Relaxed point defects in Cd5TeSe4 (P3m1)

Each is one defect in a periodic cell, named by the atoms that it adds and removes. Nearby atoms may have rearranged, and its site needn't be the most stable one. Unless it was free, the lattice is the bulk crystal's, which may come from another functional.

One interstitial O atom (Cd40OSe32Te8), relaxed in r2SCAN+rVV10 with the lattice free:
81
Lattice="8.7345 0.0639 -0.0159 4.3118 -7.5336 0.0034 0.066 0.0531 -35.6813" pbc="T T T"
Cd 10.921 -3.621 -35.687
Cd 4.411 0.063 -35.592
Se 4.361 -4.964 -34.894
Se 8.757 -4.939 -34.851
Se 6.607 -1.251 -34.875
Se 2.204 -1.163 -34.787
Cd 4.331 -4.981 -32.238
Cd 8.726 -4.959 -32.206
Cd 6.573 -1.235 -32.222
Cd 2.184 -1.188 -32.142
Se 6.521 -3.742 -31.37
Se 10.896 -3.664 -31.379
Se 4.402 0.051 -31.374
Se 8.71 0.106 -31.377
Cd 6.555 -3.715 -28.722
Cd 10.927 -3.672 -28.73
Cd 4.413 0.06 -28.725
Cd 8.758 0.1 -28.728
Se 4.378 -4.979 -27.872
Se 8.752 -4.951 -27.892
Se 2.225 -1.207 -27.895
Se 6.595 -1.194 -27.887
Cd 4.36 -4.976 -25.224
Cd 8.73 -4.946 -25.244
Cd 2.205 -1.207 -25.246
Cd 6.573 -1.183 -25.239
Se 6.543 -3.702 -24.4
Se 10.905 -3.662 -24.415
Se 4.384 0.067 -24.41
Se 8.752 0.099 -24.415
Cd 8.725 -7.462 -21.758
Cd 2.2 -3.725 -21.751
Cd 6.573 -3.699 -21.751
Cd 4.358 -7.495 -21.747
Se 4.391 -4.971 -20.921
Se 8.765 -4.942 -20.919
Se 2.239 -1.204 -20.919
Se 6.605 -1.173 -20.929
Cd 4.368 -4.963 -18.273
Cd 8.749 -4.94 -18.268
Cd 2.218 -1.198 -18.271
Cd 6.583 -1.169 -18.281
Se 6.553 -3.692 -17.452
Se 4.339 -7.484 -17.438
Se 8.709 -7.46 -17.429
Se 2.186 -3.714 -17.423
Cd 4.366 -7.478 -14.793
Cd 8.736 -7.468 -14.777
Cd 2.218 -3.7 -14.771
Cd 6.582 -3.693 -14.806
Se 8.777 -4.934 -13.983
Se 6.626 -1.175 -13.964
Se 4.408 -4.958 -13.95
Se 2.236 -1.18 -13.931
Cd 8.779 -4.947 -11.353
Cd 4.395 -4.941 -11.314
Cd 6.64 -1.215 -11.331
Cd 2.174 -1.121 -11.287
Te 8.753 -7.473 -10.237
Te 2.191 -3.674 -10.227
Te 6.601 -3.725 -10.163
Te 4.299 -7.434 -10.116
Cd 8.818 -7.458 -7.434
Cd 2.216 -3.733 -7.423
Cd 4.285 -7.375 -7.267
Cd 6.653 -3.753 -7.338
Se 2.238 -1.132 -6.705
Se 8.871 -4.996 -6.457
Se 6.624 -1.232 -6.475
Se 4.403 -4.85 -6.446
Cd 2.158 -0.711 -4.164
Cd 9.562 -5.501 -3.909
Cd 6.531 -1.879 -3.888
Cd 4.062 -4.286 -3.801
O 11.758 -6.098 -3.438
Te 6.633 -4.43 -2.878
Te 8.468 -0.116 -2.884
Te 10.443 -3.143 -2.74
Te 4.466 -0.315 -2.734
Cd 6.496 -3.792 -0.152
Cd 8.689 0.051 -0.019
